Relaxed surfaces of Cu6TaNbSe8 (F-43m)

Miller indices refer to the conventional cell with roughly a = 11.4 Å. A slab's termination, or an adsorbate's site, needn't be the most stable one. Unless it was free, the lattice is the bulk crystal's, which may come from another functional.

A (100) slab (12 Cu, 2 Nb, 16 Se and 2 Ta atoms), relaxed in r2SCAN:
32
Lattice="8.0116 0 0 0 8.0116 0 0 0 26.2235" pbc="T T F"
Cu 0 0 7.776
Se 2.022 0 8.905
Se 5.99 0 8.905
Se 1.994 4.006 8.856
Se 6.018 4.006 8.856
Ta 4.006 4.006 10.192
Cu 1.955 2.053 10.288
Cu 6.057 2.053 10.288
Cu 1.955 5.958 10.288
Cu 6.057 5.958 10.288
Nb 0 0 10.371
Se 4.006 2.017 11.639
Se 4.006 5.995 11.639
Se 0 2.002 11.752
Se 0 6.009 11.752
Cu 4.006 4.006 13.047
Cu 0 0 13.177
Se 2.003 4.006 14.472
Se 6.008 4.006 14.472
Se 1.989 0 14.585
Se 6.023 0 14.585
Cu 1.953 2.051 15.936
Cu 6.059 2.051 15.936
Nb 4.006 4.006 15.853
Cu 1.953 5.961 15.936
Cu 6.059 5.961 15.936
Ta 0 0 16.031
Se 4.006 1.984 17.319
Se 4.006 6.028 17.319
Se 0 2.012 17.368
Se 0 5.999 17.368
Cu 4.006 4.006 18.448

A (100) slab (12 Cu, 2 Nb, 16 Se and 2 Ta atoms), relaxed in r2SCAN with the first 16 atoms held:
32
Lattice="8.0116 0 0 0 8.0116 0 0 0 24.8139" pbc="T T F"
Se 0 1.998 10.276
Se 4.006 2.012 10.273
Se 0 6.013 10.276
Se 4.006 6 10.273
Cu 0 0 11.692
Cu 4.006 4.006 11.699
Se 1.994 0 13.118
Se 6.018 0 13.118
Se 2.008 4.006 13.115
Se 6.004 4.006 13.115
Ta 0 0 14.528
Cu 2.005 2.005 14.528
Cu 6.006 2.005 14.528
Nb 4.006 4.006 14.528
Cu 2.005 6.006 14.528
Cu 6.006 6.006 14.528
Se 1.998 0 7.487
Se 6.013 0 7.487
Se 2.025 4.006 7.475
Se 5.987 4.006 7.475
Nb 0 0 8.828
Ta 4.006 4.006 8.832
Cu 1.999 2.004 8.852
Cu 6.012 2.004 8.852
Cu 1.999 6.008 8.852
Cu 6.012 6.008 8.852
Se 0 2.036 15.987
Se 4.006 1.972 16.001
Se 0 5.976 15.987
Se 4.006 6.04 16.001
Cu 0 0 17.112
Cu 4.006 4.006 17.125

A (311) slab (18 Cu, 3 Nb, 24 Se and 3 Ta atoms), relaxed in r2SCAN with the first 20 atoms held:
48
Lattice="8.0116 0 0 -4.0058 13.2858 0 0 0 25.1419" pbc="T T F"
Se 0 1.203 10.851
Se 4.006 1.213 10.86
Se -1.994 7.848 10.866
Se 1.994 7.848 10.866
Cu 2.005 5.433 11.287
Cu 6.006 5.433 11.287
Cu 4.006 12.077 11.291
Ta 0 7.247 12.142
Se 0 4.842 12.567
Se 4.006 4.828 12.564
Se -2.008 11.473 12.572
Se 2.008 11.473 12.572
Cu 4.006 2.417 12.993
Cu -2.005 9.061 12.997
Cu 2.005 9.061 12.997
Nb 4.006 10.87 13.85
Se 2.012 1.809 14.282
Se 6 1.809 14.282
Se 0 8.449 14.267
Se 4.006 8.46 14.276
Se 2.032 0.5 7.502
Se 5.98 0.5 7.502
Cu 4.006 4.722 8.126
Se 0 10.184 8.084
Cu -1.833 11.562 8.317
Cu 1.833 11.562 8.317
Ta 4.006 13.259 8.702
Se 1.974 4.208 9.143
Se 6.037 4.208 9.143
Se 4.006 10.847 9.186
Cu 2.024 1.762 9.563
Cu 5.988 1.762 9.563
Cu 0 8.736 9.849
Nb 4.006 3.598 10.458
Cu 0 6.017 14.719
Cu -1.964 12.664 14.7
Cu 1.964 12.664 14.7
Ta 4.006 1.223 15.601
Se 1.951 5.479 16.031
Se 6.061 5.479 16.031
Se 0 12.126 16.011
Se 4.006 12.108 16.016
Cu 4.006 9.791 16.196
Cu 1.994 3.086 16.383
Cu 6.017 3.086 16.383
Nb 0 4.875 17.27
Se 0 2.531 17.662
Se 4.006 2.485 17.651

A (111) slab (12 Cu, 2 Nb, 16 Se and 2 Ta atoms), relaxed in r2SCAN with the first 16 atoms held:
32
Lattice="8.0116 0 0 -4.0058 6.9383 0 0 0 26.3495" pbc="T T F"
Cu 0 2.31 10.725
Cu -2.005 5.783 10.725
Cu 2.005 5.783 10.725
Se 1.998 1.154 11.542
Se 6.013 1.154 11.542
Se 0 4.626 11.53
Se 4.006 4.631 11.542
Nb 0 0 12.358
Cu 2.001 1.155 13.991
Cu 6.011 1.155 13.991
Cu 4.006 4.628 13.991
Se 0 0 14.805
Se 4.006 0.01 14.815
Se 2.012 3.464 14.815
Se 6 3.464 14.815
Ta 4.006 2.313 15.629
Se 4.006 2.313 7.127
Cu 4.006 0.133 7.844
Cu 2.118 3.403 7.844
Cu 5.894 3.403 7.844
Se 0 2.311 8.272
Se -2.004 5.783 8.272
Se 2.004 5.783 8.272
Ta 0 4.626 9.081
Cu -1.968 3.489 17.258
Cu 1.968 3.489 17.258
Cu 0 6.898 17.258
Se 4.006 2.313 18.068
Se 0 2.374 18.126
Se -1.95 5.751 18.126
Se 1.95 5.751 18.126
Nb 0 4.626 18.917

A (310) slab (36 Cu, 6 Nb, 48 Se and 6 Ta atoms), relaxed in r2SCAN:
96
Lattice="11.3302 0 0 0 17.9146 0 0 0 29.2254" pbc="T T F"
Cu 11.253 2.484 7.774
Se 7.147 0.935 8.325
Se 1.443 0.844 8.402
Se 4.232 3.541 9.234
Se 9.932 3.624 9.3
Cu 11.222 17.318 9.365
Cu 5.678 7.936 9.544
Ta 5.69 1.754 10.021
Cu 8.516 1.782 10.093
Se 1.438 6.283 10.132
Se 7.097 6.215 10.165
Nb 0.007 1.829 10.284
Cu 2.866 1.835 10.274
Se 4.276 -0.001 10.948
Cu 5.589 4.431 11.028
Se 9.91 8.972 11.021
Se 9.874 0.011 11.149
Cu 0.101 4.504 11.062
Se 4.247 8.94 11.067
Cu 11.328 13.333 11.336
Ta 0.009 7.21 11.848
Se 7.066 2.668 11.868
Cu 2.84 7.095 11.928
Cu 8.503 7.226 11.939
Se 7.075 11.63 11.898
Se 1.436 2.698 12.03
Nb 5.671 7.113 12.005
Se 1.437 11.63 11.964
Cu 5.621 0.897 12.743
Se 9.935 5.415 12.778
Cu 5.737 9.838 12.826
Cu 11.263 9.861 12.824
Se 4.239 14.338 12.809
Se 9.883 14.328 12.843
Cu 0.032 0.887 12.915
Se 4.253 5.338 12.87
Ta 5.659 12.564 13.618
Se 1.415 8.087 13.664
Cu 8.493 12.453 13.676
Se 7.051 17.017 13.659
Se 7.085 8.029 13.762
Nb 11.325 12.516 13.803
Cu 2.827 12.622 13.768
Se 1.42 17.014 13.799
Se 4.248 1.808 14.567
Cu 0.008 6.31 14.558
Se 4.255 10.774 14.556
Cu 5.637 15.23 14.579
Cu 11.302 15.225 14.646
Se 9.92 1.766 14.67
Cu 5.673 6.23 14.667
Se 9.913 10.732 14.658
Nb 5.66 0.024 15.423
Se 7.085 13.441 15.426
Cu 2.828 0.087 15.55
Se 1.42 4.511 15.464
Cu 8.492 17.832 15.458
Se 7.08 4.453 15.562
Se 1.386 13.438 15.566
Ta 11.325 17.891 15.607
Cu 5.697 11.653 16.31
Cu 0.072 2.702 16.399
Cu 5.598 2.679 16.401
Se 4.27 7.125 16.448
Se 9.918 7.202 16.355
Se 4.218 16.127 16.382
Se 9.904 16.116 16.417
Cu 11.286 11.644 16.482
Nb 0.006 5.427 17.221
Se 7.101 9.842 17.195
Se 1.41 0.91 17.328
Se 7.102 0.91 17.262
Cu 2.838 5.314 17.286
Cu 8.505 5.445 17.297
Ta 5.674 5.33 17.377
Se 1.401 9.873 17.357
Cu 5.663 17.122 17.889
Se 4.209 12.53 18.077
Se 4.245 3.568 18.204
Se 9.913 3.6 18.159
Cu 5.766 8.036 18.163
Cu 11.254 8.109 18.197
Se 9.941 12.541 18.277
Nb 5.673 10.711 18.941
Cu 8.531 10.705 18.952
Se 1.432 6.325 19.06
Se 7.103 6.258 19.093
Cu 2.851 10.759 19.132
Ta 0.025 10.787 19.205
Cu 0.012 4.604 19.681
Se 4.267 8.916 19.925
Cu 5.557 13.137 19.861
Se 9.897 8.999 19.992
Se 7.108 11.697 20.824
Se 1.482 11.605 20.9
Cu 5.588 10.056 21.451
